Relaxed point defects in DyNiFeSi2 (I-4m2)

Each is one defect in a periodic cell, named by the atoms that it adds and removes. Nearby atoms may have rearranged, and its site needn't be the most stable one. Unless it was free, the lattice is the bulk crystal's, which may come from another functional.

One interstitial H atom (Dy2Fe2HNi2Si4, net moment 0.1 μB), relaxed in r2SCAN with the lattice free:
11
Lattice="0 0 -9.4981 1.9949 1.9957 14.2472 3.9904 -3.9918 0" pbc="T T T"
Si 1.922 -1.862 -8.254
Si 1.933 -1.908 -1.246
Dy 3.947 -3.899 -0.026
Ni 3.912 -1.914 2.373
Fe 1.917 0.082 2.411
H 3.912 -1.914 5.5
Fe 3.912 -1.914 7.071
Ni 1.917 0.082 7.104
Si 5.892 -1.92 8.252
Dy 3.878 0.071 9.472
Si 5.903 -1.965 10.742
